Relaxed structures from a DFT study of these cases:
- bis(ethylcyclopentadienyl)ruthenium adsorbed on a full inhibitor layer of butanethiol (bound by BuSH → C4H9S* + ½ H2; 6.1 per nm²) on bare Cu(111)
- the reaction Ru(EtCp)2 → C14H17Ru* + H* (by C-H scission; Ru(EtCp)2 = bis(ethylcyclopentadienyl)ruthenium) at a full inhibitor layer of butanethiol (bound by BuSH → C4H9S* + ½ H2; 6.1 per nm²) on bare Cu(111)
- the reaction [C4H9S]* + Ru(EtCp)2 → EtCp* + [C4H9S]Ru(EtCp) (Ru(EtCp)2 = bis(ethylcyclopentadienyl)ruthenium) at a full inhibitor layer of butanethiol (bound by BuSH → C4H9S* + ½ H2; 6.1 per nm²) on bare Cu(111)
- the reaction Ru(EtCp)2 → Ru(EtCp)* + EtCp* (Ru(EtCp)2 = bis(ethylcyclopentadienyl)ruthenium) at a full inhibitor layer of butanethiol (bound by BuSH → C4H9S* + ½ H2; 6.1 per nm²) on bare Cu(111)
- bis(ethylcyclopentadienyl)ruthenium adsorbed on a full inhibitor layer of butanethiol (bound by BuSH → C4H9S* + ½ H2; 6.1 per nm²), less one molecule per cell, on bare Cu(111)
- the reaction Ru(EtCp)2 → C14H17Ru* + H* (by C-H scission; Ru(EtCp)2 = bis(ethylcyclopentadienyl)ruthenium) at a full inhibitor layer of butanethiol (bound by BuSH → C4H9S* + ½ H2; 6.1 per nm²), less one molecule per cell, on bare Cu(111)
- the reaction [C4H9S]* + Ru(EtCp)2 → EtCp* + [C4H9S]Ru(EtCp) (Ru(EtCp)2 = bis(ethylcyclopentadienyl)ruthenium) at a full inhibitor layer of butanethiol (bound by BuSH → C4H9S* + ½ H2; 6.1 per nm²), less one molecule per cell, on bare Cu(111)

They can include metastable forms and reference structures, such as a clean host or a free molecule. Learned potentials proposed many of the starting structures, and made any amorphous part.

A slab (C50Cu108H99RuS9), relaxed in r2SCAN+rVV10 with the first 54 atoms held:
267
Lattice="13.0813 0 0 -6.5407 11.3288 0 0 0 35" pbc="T T F"
Cu 2.907 0 6
Cu 7.267 0 6
Cu 11.628 0 6
Cu 0.727 1.259 6
Cu 5.087 1.259 6
Cu 9.448 1.259 6
Cu -1.454 2.518 6
Cu 2.907 2.518 6
Cu 7.267 2.518 6
Cu 0.727 3.776 6
Cu 5.087 3.776 6
Cu 9.448 3.776 6
Cu -1.454 5.035 6
Cu 2.907 5.035 6
Cu 7.267 5.035 6
Cu -3.634 6.294 6
Cu 0.727 6.294 6
Cu 5.087 6.294 6
Cu -1.454 7.553 6
Cu 2.907 7.553 6
Cu 7.267 7.553 6
Cu -3.634 8.811 6
Cu 0.727 8.811 6
Cu 5.087 8.811 6
Cu -5.814 10.07 6
Cu -1.453 10.07 6
Cu 2.907 10.07 6
Cu 1.454 0 8.055
Cu 5.814 0 8.055
Cu 10.174 0 8.055
Cu -0.727 1.259 8.055
Cu 3.634 1.259 8.055
Cu 7.994 1.259 8.055
Cu 1.454 2.518 8.055
Cu 5.814 2.518 8.055
Cu 10.174 2.518 8.055
Cu -0.727 3.776 8.055
Cu 3.634 3.776 8.055
Cu 7.994 3.776 8.055
Cu -2.907 5.035 8.055
Cu 1.454 5.035 8.055
Cu 5.814 5.035 8.055
Cu -0.727 6.294 8.055
Cu 3.634 6.294 8.055
Cu 7.994 6.294 8.055
Cu -2.907 7.553 8.055
Cu 1.454 7.553 8.055
Cu 5.814 7.553 8.055
Cu -5.087 8.811 8.055
Cu -0.727 8.811 8.055
Cu 3.634 8.811 8.055
Cu -2.907 10.07 8.055
Cu 1.454 10.07 8.055
Cu 5.814 10.07 8.055
Cu 2.166 1.25 10.133
Cu 6.526 1.249 10.134
Cu 10.887 1.249 10.133
Cu -0.004 2.516 10.093
Cu 4.356 2.516 10.094
Cu 8.717 2.516 10.093
Cu 2.178 3.757 10.096
Cu 6.539 3.757 10.095
Cu 10.899 3.757 10.095
Cu -0.014 5.025 10.134
Cu 4.346 5.025 10.134
Cu 8.706 5.025 10.134
Cu -2.185 6.292 10.093
Cu 2.176 6.292 10.093
Cu 6.537 6.292 10.093
Cu -0.002 7.534 10.093
Cu 4.359 7.533 10.094
Cu 8.719 7.533 10.095
Cu -2.195 8.802 10.133
Cu 2.167 8.802 10.133
Cu 6.527 8.802 10.133
Cu -4.364 10.069 10.093
Cu -0.004 10.069 10.092
Cu 4.357 10.069 10.094
Cu -2.182 11.31 10.094
Cu 2.178 11.309 10.095
Cu 6.539 11.31 10.095
Cu 0.734 1.254 12.146
Cu 5.093 1.254 12.147
Cu 9.453 1.254 12.146
Cu -1.446 2.559 12.147
Cu 2.916 2.558 12.149
Cu 7.276 2.559 12.147
Cu 0.734 3.723 12.147
Cu 5.095 3.724 12.146
Cu 9.456 3.723 12.146
Cu -1.448 5.029 12.148
Cu 2.913 5.03 12.147
Cu 7.273 5.029 12.148
Cu -3.626 6.335 12.148
Cu 0.735 6.336 12.145
Cu 5.096 6.336 12.147
Cu -1.447 7.499 12.143
Cu 2.916 7.499 12.144
Cu 7.275 7.499 12.144
Cu -3.629 8.807 12.147
Cu 0.735 8.806 12.143
Cu 5.094 8.807 12.146
Cu -5.806 10.113 12.146
Cu -1.446 10.112 12.144
Cu 2.916 10.112 12.148
Cu -3.625 11.277 12.146
Cu 0.734 11.276 12.144
Cu 5.095 11.277 12.146
S 3.575 1.252 13.921
S 7.933 1.252 13.916
S 12.301 1.253 13.917
S 1.393 5.029 13.914
S 5.751 5.031 13.918
S 10.112 5.031 13.919
S -0.781 8.804 13.908
S 3.573 8.809 13.916
S 7.926 8.806 13.915
H 9.741 0.383 15.249
H 1.028 2.126 15.245
H 9.727 2.153 15.242
H -1.173 5.931 15.245
H 7.551 5.919 15.247
H -3.371 9.713 15.25
H 5.346 9.742 15.249
H 1.004 0.356 15.263
H 5.385 0.386 15.254
H 5.365 2.156 15.252
H 3.182 4.132 15.253
H 7.538 4.149 15.268
H -1.176 4.161 15.268
H 3.185 5.903 15.262
H -3.348 7.942 15.25
H 1.003 7.919 15.263
H 5.389 7.972 15.257
H 1.006 9.69 15.253
C 0.383 1.251 15.358
C 4.742 1.264 15.359
C 9.101 1.263 15.351
C -1.808 5.048 15.36
C 2.55 5.018 15.359
C 6.911 5.04 15.36
C -3.992 8.819 15.354
C 0.371 8.807 15.356
C 4.734 8.842 15.357
C -0.432 8.817 16.642
H 3.313 0.373 16.69
H 7.673 0.379 16.688
H 11.999 0.415 16.684
C -0.403 1.275 16.655
C 3.962 1.257 16.66
C 8.321 1.264 16.652
H 3.29 2.123 16.685
H 7.648 2.129 16.671
H -1.045 2.164 16.674
H 1.089 4.144 16.665
H 5.448 4.198 16.686
H 9.82 4.197 16.692
C 1.758 5.013 16.652
C -2.592 5.066 16.659
C 6.125 5.06 16.657
H -3.245 5.947 16.678
H 1.105 5.894 16.682
H 5.481 5.948 16.679
H -1.095 7.944 16.663
H 3.317 7.931 16.687
H 7.654 7.925 16.675
C -4.778 8.809 16.652
C 3.95 8.827 16.655
H -5.45 9.675 16.678
H -1.091 9.694 16.651
H 3.263 9.681 16.678
H 1.176 2.121 17.849
H 9.871 2.176 17.833
H -3.208 7.953 17.849
H 5.558 8.023 17.841
H 1.134 0.375 17.866
H 5.545 0.414 17.852
H 9.9 0.429 17.855
C 0.494 1.264 17.889
C 4.865 1.273 17.889
C 9.224 1.292 17.88
H 5.508 2.16 17.855
H 3.307 4.12 17.852
H -1.036 4.188 17.858
H 7.666 4.16 17.861
C 2.646 4.993 17.892
C 7.022 5.047 17.891
C -1.691 5.066 17.89
H -1.023 5.934 17.851
H 3.309 5.866 17.878
H 7.702 5.906 17.855
H 1.1 7.949 17.887
C -3.88 8.818 17.884
C 0.44 8.825 17.893
C 4.85 8.858 17.887
H -3.227 9.698 17.851
H 1.104 9.696 17.868
H 5.462 9.767 17.87
C -0.297 1.297 19.191
C 4.083 1.255 19.196
C 8.444 1.295 19.188
H 7.752 2.141 19.236
H -0.93 2.187 19.245
H 1.206 4.086 19.242
C 1.844 4.974 19.187
C -2.472 5.077 19.198
C 6.234 5.069 19.194
H 3.48 7.859 19.225
H -1.023 7.955 19.241
C -4.663 8.808 19.19
C -0.384 8.841 19.174
C 4.058 8.786 19.185
H -1.045 9.714 19.203
H 3.462 0.357 19.272
H 7.851 0.381 19.296
H 12.128 0.425 19.276
H 3.416 2.119 19.27
H 5.571 4.202 19.268
H 9.953 4.205 19.273
H 1.189 5.847 19.258
H -3.103 5.967 19.274
H 5.608 5.964 19.26
H 7.78 7.922 19.261
H 3.349 9.616 19.27
H -5.312 9.685 19.269
H 9.111 1.364 20.049
H 0.365 1.304 20.06
H 4.751 1.276 20.062
H 2.492 4.974 20.065
H -1.802 5.065 20.062
H 6.896 5.058 20.063
H -3.994 8.809 20.054
H 4.71 8.811 20.062
H 0.246 8.871 20.065
H 2.183 7.542 20.933
H -0.055 10.866 21.288
H -2.423 10.476 21.526
H -0.382 7.055 21.611
C 1.81 7.388 21.932
H 2.546 11.176 21.911
H -2.055 8.864 22.139
C 0.452 7.136 22.293
C 0.365 10.826 22.281
C -2.516 9.821 22.395
H -3.581 9.657 22.571
C 1.745 10.995 22.61
C 2.585 7.401 23.13
H 3.65 7.563 23.194
Ru 1.11 9 23.22
C -0.368 10.596 23.49
C -1.849 10.426 23.624
C 0.373 6.995 23.715
H 4.241 0.076 23.834
H -1.728 7.066 23.959
C 1.876 10.875 24.026
C 1.701 7.161 24.227
H -0.993 5.562 24.471
C -0.863 6.651 24.486
H -2.051 9.805 24.502
C 0.576 10.63 24.565
H 2.793 10.955 24.588
H 1.989 7.115 25.266
H 0.339 10.499 25.61
C -0.852 7.136 25.93
H -0.702 8.216 25.971
H -1.792 6.895 26.428
H -0.048 6.667 26.5

A slab (C50Cu108H99RuS9), relaxed in r2SCAN+rVV10 with the first 54 atoms held:
267
Lattice="13.0813 0 0 -6.5407 11.3288 0 0 0 35" pbc="T T F"
Cu 2.907 0 6
Cu 7.267 0 6
Cu 11.628 0 6
Cu 0.727 1.259 6
Cu 5.087 1.259 6
Cu 9.448 1.259 6
Cu -1.454 2.518 6
Cu 2.907 2.518 6
Cu 7.267 2.518 6
Cu 0.727 3.776 6
Cu 5.087 3.776 6
Cu 9.448 3.776 6
Cu -1.454 5.035 6
Cu 2.907 5.035 6
Cu 7.267 5.035 6
Cu -3.634 6.294 6
Cu 0.727 6.294 6
Cu 5.087 6.294 6
Cu -1.454 7.553 6
Cu 2.907 7.553 6
Cu 7.267 7.553 6
Cu -3.634 8.811 6
Cu 0.727 8.811 6
Cu 5.087 8.811 6
Cu -5.814 10.07 6
Cu -1.453 10.07 6
Cu 2.907 10.07 6
Cu 1.454 0 8.055
Cu 5.814 0 8.055
Cu 10.174 0 8.055
Cu -0.727 1.259 8.055
Cu 3.634 1.259 8.055
Cu 7.994 1.259 8.055
Cu 1.454 2.518 8.055
Cu 5.814 2.518 8.055
Cu 10.174 2.518 8.055
Cu -0.727 3.776 8.055
Cu 3.634 3.776 8.055
Cu 7.994 3.776 8.055
Cu -2.907 5.035 8.055
Cu 1.454 5.035 8.055
Cu 5.814 5.035 8.055
Cu -0.727 6.294 8.055
Cu 3.634 6.294 8.055
Cu 7.994 6.294 8.055
Cu -2.907 7.553 8.055
Cu 1.454 7.553 8.055
Cu 5.814 7.553 8.055
Cu -5.087 8.811 8.055
Cu -0.727 8.811 8.055
Cu 3.634 8.811 8.055
Cu -2.907 10.07 8.055
Cu 1.454 10.07 8.055
Cu 5.814 10.07 8.055
Cu 2.159 1.244 10.135
Cu 6.525 1.241 10.119
Cu 10.893 1.249 10.132
Cu -0.006 2.513 10.095
Cu 4.357 2.512 10.096
Cu 8.729 2.52 10.113
Cu 2.18 3.751 10.088
Cu 6.53 3.761 10.079
Cu 10.901 3.762 10.115
Cu -0.009 5.025 10.131
Cu 4.34 5.02 10.136
Cu 8.705 5.016 10.119
Cu -2.173 6.295 10.111
Cu 2.175 6.289 10.094
Cu 6.538 6.287 10.096
Cu 0.001 7.538 10.11
Cu 4.361 7.527 10.088
Cu 8.711 7.537 10.079
Cu -2.196 8.794 10.117
Cu 2.175 8.801 10.128
Cu 6.521 8.796 10.135
Cu -4.364 10.064 10.095
Cu 0.008 10.074 10.11
Cu 4.356 10.065 10.094
Cu -2.191 11.315 10.079
Cu 2.18 11.315 10.114
Cu 6.541 11.304 10.089
Cu 5.085 1.233 12.144
Cu 2.91 2.529 12.141
Cu 7.248 2.539 12.089
Cu 0.748 3.696 12.136
Cu 7.265 5.008 12.144
Cu 5.091 6.303 12.143
Cu 9.427 6.313 12.09
Cu 2.93 7.472 12.136
Cu -3.638 8.783 12.142
Cu 0.779 8.819 12.149
Cu -5.81 10.081 12.142
Cu -1.474 10.093 12.086
Cu 5.109 11.248 12.136
Cu 0.718 1.231 12.154
Cu 9.494 1.266 12.162
Cu -1.434 2.556 12.155
Cu 5.081 3.706 12.155
Cu 9.447 3.76 12.202
Cu -1.406 5.041 12.161
Cu 2.898 5.007 12.153
Cu 0.747 6.333 12.153
Cu -1.457 7.533 12.189
Cu 7.262 7.481 12.154
Cu 5.08 8.783 12.152
Cu 2.928 10.109 12.151
Cu -3.641 11.257 12.152
Cu 0.727 11.314 12.201
S 3.589 1.195 13.92
S 8.108 1.224 13.946
S 12.224 1.169 13.93
S 1.319 4.942 13.93
S -2.789 4.999 13.945
S 5.775 4.97 13.926
S 3.508 8.72 13.927
S -0.614 8.772 13.918
S 7.944 8.753 13.924
H 0.974 0.168 15.146
H 3.135 3.903 15.136
H 5.321 7.669 15.128
H 5.354 0.148 15.197
H 7.555 3.923 15.183
H -3.357 7.71 15.181
H 1.13 7.77 15.244
H 9.859 0.217 15.258
C 0.326 1.025 15.346
H 0.942 1.929 15.329
H 5.407 1.917 15.318
H -1.054 3.98 15.27
C 2.521 4.786 15.331
H 3.167 5.666 15.288
H 7.603 5.693 15.311
C 4.7 8.546 15.333
C -3.958 8.609 15.345
H 5.343 9.43 15.309
H -3.3 9.48 15.293
C 8.785 0.335 15.421
C 4.749 1.045 15.358
H 10.478 3.134 15.442
C -2.126 4.117 15.432
C 6.949 4.818 15.353
H -0.414 6.912 15.416
C 0.055 7.898 15.403
H 1.785 10.672 15.418
H 3.305 0.092 16.627
C 3.943 0.984 16.642
H 1.143 3.792 16.645
H 5.512 3.863 16.629
C 1.771 4.692 16.648
C 6.159 4.748 16.647
H -1.925 5.886 16.632
H 3.324 7.518 16.622
H 7.685 7.673 16.635
C 3.943 8.424 16.643
C -4.741 8.552 16.645
H 0.244 9.676 16.591
H 5.522 11.276 16.627
C -0.439 0.878 16.65
C 8.477 1.103 16.693
H 11.912 1.69 16.738
H 3.257 1.84 16.675
H 8.965 2.085 16.655
C -2.421 4.91 16.692
H 9.586 5.117 16.748
H 1.084 5.541 16.736
H 5.484 5.61 16.702
C -0.253 8.7 16.65
H -1.327 8.91 16.69
H 3.247 9.264 16.739
H -5.407 9.421 16.704
H 7.401 1.299 16.751
H 1.2 0.069 17.795
H 3.364 3.798 17.796
H 7.716 3.85 17.835
H 3.357 5.543 17.822
H 5.552 7.541 17.775
H -3.177 7.643 17.814
H 5.484 0.12 17.879
H 10.006 0.171 17.893
C 8.926 0.352 17.943
C 0.474 0.886 17.873
C 4.806 0.981 17.9
H 1.066 1.808 17.872
H 5.445 1.872 17.896
H -0.897 3.993 17.908
C 2.7 4.668 17.857
C 7.044 4.715 17.888
H 7.69 5.601 17.89
H 1.246 7.787 17.903
C 0.168 7.988 17.931
C 4.864 8.39 17.858
C -3.843 8.511 17.877
H 5.498 9.284 17.855
H -3.194 9.394 17.874
H 1.913 10.691 17.947
H 10.626 3.197 17.988
C -1.975 4.183 17.958
H -0.323 7.009 17.974
H 3.379 0.039 19.241
C -0.292 0.772 19.185
C 3.972 0.957 19.175
C 8.583 1.08 19.236
H 3.273 1.798 19.202
H 5.606 3.779 19.223
C 1.942 4.652 19.178
C 6.243 4.667 19.183
C -2.308 4.947 19.233
H 3.481 7.404 19.211
H 7.8 7.587 19.219
C 4.099 8.306 19.172
C -4.629 8.464 19.182
C -0.176 8.796 19.172
H -1.246 9.025 19.206
H 0.364 9.746 19.178
H 5.674 11.171 19.229
H 7.509 1.279 19.302
H 12.082 1.599 19.299
H 9.098 2.044 19.298
H 1.31 3.763 19.264
H 9.697 5.118 19.318
H 1.288 5.525 19.258
H 5.591 5.541 19.274
H -1.818 5.925 19.252
H 3.432 9.165 19.294
H -5.262 9.349 19.293
H 0.383 0.787 20.044
H 2.623 4.661 20.033
H 4.772 8.28 20.032
H -3.962 8.419 20.046
H 8.867 0.49 20.112
H 4.596 1.015 20.069
H -1.984 4.401 20.122
H 6.896 4.645 20.059
H 0.082 8.272 20.093
H -0.231 11.007 20.9
H 1.993 7.991 21.249
H 0.592 6.002 21.536
H -1.94 9.024 21.634
H 3.744 9.923 21.903
H -3.441 11.026 21.85
H -0.667 7.166 21.959
C -0.179 11.127 21.971
H 7.945 1.363 22.237
C -0.092 6.316 22.327
C 2.206 8.331 22.251
H -4.274 9.555 22.372
H -0.783 5.491 22.509
C 3.141 9.356 22.596
C -2.109 9.488 22.611
C -3.448 10.232 22.6
C 7.226 0.689 22.678
C -0.972 10.406 22.922
H -2.143 8.677 23.345
Ru 1.155 9.97 23.252
C 1.611 7.829 23.454
C 0.663 6.679 23.598
H -3.641 10.693 23.57
H 1.233 5.806 23.939
C 3.133 9.496 24.017
C 6.979 0.521 24.075
C -0.58 10.858 24.223
H -0.045 6.907 24.401
C 2.188 8.562 24.542
H 3.725 10.193 24.59
H 7.479 1.044 24.876
H -0.99 10.503 25.159
H 1.947 8.421 25.586

A slab (C46Cu108H90RuS8), relaxed in r2SCAN+rVV10 with the first 54 atoms held:
253
Lattice="13.0813 0 0 -6.5407 11.3288 0 0 0 32.5" pbc="T T F"
Cu 2.907 0 6
Cu 7.267 0 6
Cu 11.628 0 6
Cu 0.727 1.259 6
Cu 5.087 1.259 6
Cu 9.448 1.259 6
Cu -1.454 2.518 6
Cu 2.907 2.518 6
Cu 7.267 2.518 6
Cu 0.727 3.776 6
Cu 5.087 3.776 6
Cu 9.448 3.776 6
Cu -1.454 5.035 6
Cu 2.907 5.035 6
Cu 7.267 5.035 6
Cu -3.634 6.294 6
Cu 0.727 6.294 6
Cu 5.087 6.294 6
Cu -1.454 7.553 6
Cu 2.907 7.553 6
Cu 7.267 7.553 6
Cu -3.634 8.811 6
Cu 0.727 8.811 6
Cu 5.087 8.811 6
Cu -5.814 10.07 6
Cu -1.453 10.07 6
Cu 2.907 10.07 6
Cu 1.454 0 8.056
Cu 5.814 0 8.056
Cu 10.174 0 8.056
Cu -0.727 1.259 8.056
Cu 3.634 1.259 8.056
Cu 7.994 1.259 8.056
Cu 1.454 2.518 8.056
Cu 5.814 2.518 8.056
Cu 10.174 2.518 8.056
Cu -0.727 3.776 8.056
Cu 3.634 3.776 8.056
Cu 7.994 3.776 8.056
Cu -2.907 5.035 8.056
Cu 1.454 5.035 8.056
Cu 5.814 5.035 8.056
Cu -0.727 6.294 8.056
Cu 3.634 6.294 8.056
Cu 7.994 6.294 8.056
Cu -2.907 7.553 8.056
Cu 1.454 7.553 8.056
Cu 5.814 7.553 8.056
Cu -5.087 8.811 8.056
Cu -0.727 8.811 8.056
Cu 3.634 8.811 8.056
Cu -2.907 10.07 8.056
Cu 1.454 10.07 8.056
Cu 5.814 10.07 8.056
Cu 2.171 1.249 10.139
Cu 6.529 1.244 10.133
Cu 10.887 1.249 10.139
Cu -0.009 2.506 10.076
Cu 4.359 2.524 10.115
Cu 8.717 2.518 10.099
Cu 2.184 3.749 10.093
Cu 6.525 3.746 10.104
Cu 10.894 3.751 10.098
Cu -0.037 5.024 10.09
Cu 4.357 5.024 10.105
Cu 8.717 5.025 10.11
Cu -2.19 6.298 10.096
Cu 2.183 6.299 10.091
Cu 6.524 6.301 10.102
Cu -0.008 7.542 10.078
Cu 4.359 7.524 10.116
Cu 8.718 7.53 10.099
Cu -2.192 8.802 10.138
Cu 2.17 8.801 10.139
Cu 6.528 8.806 10.133
Cu -4.36 10.066 10.091
Cu 0.002 10.062 10.101
Cu 4.363 10.067 10.094
Cu -2.177 11.313 10.095
Cu 2.182 11.312 10.095
Cu 6.543 11.315 10.1
Cu 5.09 1.277 12.145
Cu 9.453 1.262 12.149
Cu -1.433 2.572 12.15
Cu 0.728 3.804 12.094
Cu -1.443 5.028 12.14
Cu 2.869 5.026 12.099
Cu 7.278 5.027 12.079
Cu 0.728 6.249 12.093
Cu -1.433 7.483 12.147
Cu -3.629 8.793 12.145
Cu 5.084 8.779 12.146
Cu -5.809 10.121 12.138
Cu -1.445 10.116 12.149
Cu 2.913 10.112 12.137
Cu -3.63 11.268 12.132
Cu 0.734 11.26 12.138
Cu 5.095 11.266 12.148
Cu 0.728 1.291 12.154
Cu 2.88 2.602 12.186
Cu 7.27 2.579 12.156
Cu 9.463 3.744 12.163
Cu 5.098 3.774 12.203
Cu -3.619 6.31 12.168
Cu 5.097 6.28 12.201
Cu 2.879 7.448 12.183
Cu 7.267 7.474 12.152
Cu 0.729 8.764 12.155
S 3.556 1.233 13.883
S 7.909 1.261 13.896
S 12.273 1.252 13.911
S -0.809 8.807 13.914
S 3.537 8.802 13.89
S 7.909 8.789 13.89
S 10.106 5.026 13.983
S 5.086 5.032 14.099
H 7.242 4.188 14.84
H 7.199 5.958 14.855
H -0.944 4.145 14.98
H -0.942 5.924 14.955
C 6.634 5.056 15.111
H 5.437 0.52 15.205
C -1.545 5.038 15.175
H -3.308 9.49 15.24
H 5.379 9.572 15.228
H 0.984 9.704 15.246
H 0.994 0.406 15.266
H 9.739 0.527 15.273
H 0.936 2.173 15.299
H 5.147 2.266 15.333
H 9.595 2.294 15.259
H -3.525 7.732 15.275
H 5.23 7.803 15.26
H 0.944 7.937 15.322
C 4.677 8.743 15.343
C 0.329 1.267 15.373
C 4.669 1.282 15.357
C 9.036 1.359 15.36
C -4.045 8.692 15.352
C 0.328 8.838 15.374
H 2.852 5.268 16.327
H 3.403 0.071 16.597
H 11.96 0.321 16.634
C 3.875 1.061 16.629
C 8.231 1.3 16.644
C 6.268 5.033 16.584
C -2.112 5.064 16.581
C -4.843 8.815 16.635
C 3.889 8.835 16.636
H 3.278 9.746 16.625
H -5.367 9.778 16.646
H -1.115 9.806 16.631
H 7.643 0.376 16.66
C -0.485 1.214 16.651
H 3.057 1.785 16.679
H -1.17 2.07 16.685
H 7.504 2.121 16.662
H 10.336 4.182 16.725
H -2.78 5.927 16.673
H 3.188 7.995 16.7
H 7.457 8.046 16.655
H -1.172 8.057 16.695
C -0.484 8.91 16.652
H 5.697 4.123 16.8
H 5.592 5.869 16.805
H 1.78 4.093 17.097
H 3.53 3.908 17.216
C 2.719 4.638 17.211
H 8.143 4.25 17.284
H 8.063 5.995 17.28
C 7.481 5.094 17.503
H -0.416 5.989 17.541
H -0.423 4.239 17.635
C -1.071 5.122 17.691
H 5.557 0.452 17.831
H 9.855 0.553 17.838
H -3.184 9.461 17.843
H 5.537 9.647 17.759
H 1.085 0.359 17.851
C 0.384 1.199 17.904
C 4.738 1.178 17.882
C 9.119 1.363 17.883
H 1.006 2.1 17.931
H 5.216 2.165 17.899
H 9.7 2.292 17.866
H -3.437 7.734 17.852
H 5.369 7.914 17.902
H 1.037 8.043 17.904
C -3.965 8.694 17.877
C 4.795 8.848 17.864
C 0.39 8.928 17.902
H 1.067 9.788 17.859
C 2.723 5.462 18.499
H 3.627 6.078 18.539
H 1.874 6.153 18.491
C 7.089 5.077 18.972
C -1.738 5.197 19.061
H -2.427 6.046 19.109
H 3.451 0.001 19.176
H 12.029 0.203 19.194
H 7.768 0.34 19.243
C 3.937 0.981 19.161
C -0.436 1.106 19.184
C 8.331 1.275 19.183
H 6.534 4.166 19.213
H 6.44 5.925 19.213
H 7.573 8.029 19.247
C -4.751 8.813 19.175
C -0.429 8.972 19.185
C 4.023 9.027 19.163
H -5.268 9.775 19.237
H -1.083 9.847 19.206
H 3.44 9.953 19.153
H 3.158 1.739 19.254
H -1.111 1.962 19.281
H 7.613 2.094 19.262
H -2.325 4.295 19.259
H -1.063 8.085 19.272
H 3.326 8.2 19.319
H 7.961 5.124 19.629
H 0.566 3.836 19.731
C 2.664 4.619 19.735
H -1.01 5.311 19.868
H 4.572 1.054 20.046
H -4.097 8.729 20.046
H 4.694 9.067 20.024
H 0.207 1.086 20.065
H 8.991 1.323 20.053
H 0.209 9.015 20.07
C 1.539 3.861 20.196
C 3.748 4.345 20.632
H 4.737 4.769 20.557
H 2.058 8.12 21.134
C 1.923 3.135 21.366
C 3.293 3.437 21.638
H -0.303 6.902 21.631
Ru 2.126 5.264 21.761
H 1.291 2.477 21.943
C 1.856 7.421 21.931
H 4.551 7.82 22.04
C 0.61 6.776 22.194
H 3.879 3.046 22.456
H 5.221 5.57 22.945
C 2.812 6.99 22.908
C 4.22 7.484 23.027
C 0.785 5.94 23.339
C 5.202 6.458 23.578
H 6.21 6.873 23.626
H 4.226 8.374 23.669
H 0.03 5.314 23.79
C 2.137 6.075 23.78
H 2.578 5.56 24.62
H 4.927 6.143 24.586
